Computed properties of ScGeSe2I (I-4m2)

This crystal was built from ScSnSe2I (I-4m2; itself a randomly generated crystal) by replacing Sn by Ge.

We optimised the atoms and lattice with plane-wave PBEsol in GPAW, keeping the symmetry. We then ran the hybrid HSEsol (VASP) on the result. For comparison we relaxed it with RPBE+SOC (our DFT code) and the machine-learned potential MACE-MPA-0.

Computing times, on virtual CPUs of a shared Intel Xeon (Granite Rapids) server
Method | k-points | One run
PBEsol (GPAW) | 6×6×6 | not given
RPBE+SOC (our DFT code) | 6×6×6 | 2.3 min on 2 CPUs
r2SCAN (our DFT code) | 6×6×6 | 2 min on 2 CPUs
HSEsol (VASP) | 3×3×3 | not given
MACE-MPA-0 | n/a | under 1 s on 1 CPU
One run is the wall time to compute the 5-atom cell from scratch, at fixed geometry with those k-points, plus any analysis of its bands, orbitals and charges, which differs between methods.

A machine-learned potential finds that this structure, once disturbed, distorts and gains at least 7 meV per atom. The formation energy's elemental references include the I2 molecule.

Tetragonal, I-4m2 (No. 119), with a = 4.216 Å, c = 16.523 Å
Sc 2b (0, 0, 1/2)
Se 4f (1/2, 0, 0.0869)
Ge 2d (1/2, 0, 1/4)
I 2c (0, 1/2, 1/4)

Sc has 4 Se at 2.55 Å; Ge has 4 I at 2.98 and 2 Se at 2.69 Å.

At 0 K, PBEsol finds no imaginary vibration at the zone centre, though MACE-MPA-0 finds it unstable, with imaginary vibration at the zone centre (down to 42i cm⁻¹).

Property | Method and value
Band gap (eV) | PBEsol gives 0.84, HSEsol gives 1.27, RPBE+SOC gives 0.82
Formation energy (eV/atom) | PBEsol gives −0.803, RPBE+SOC gives −0.734, MACE-MPA-0 gives −0.833
Volume per atom (Å³) | PBEsol gives 29.37, RPBE+SOC gives 32.36, MACE-MPA-0 gives 31.38
Bulk modulus (GPa) | PBEsol gives 44
Shear modulus (GPa) | PBEsol gives 13
Highest TO phonon at Γ (cm⁻¹) | PBEsol gives 273, MACE-MPA-0 gives 242

In PBEsol the gap is direct; the valence edge is mainly Ge s, Se p and I p; the conduction edge is mainly Ge p.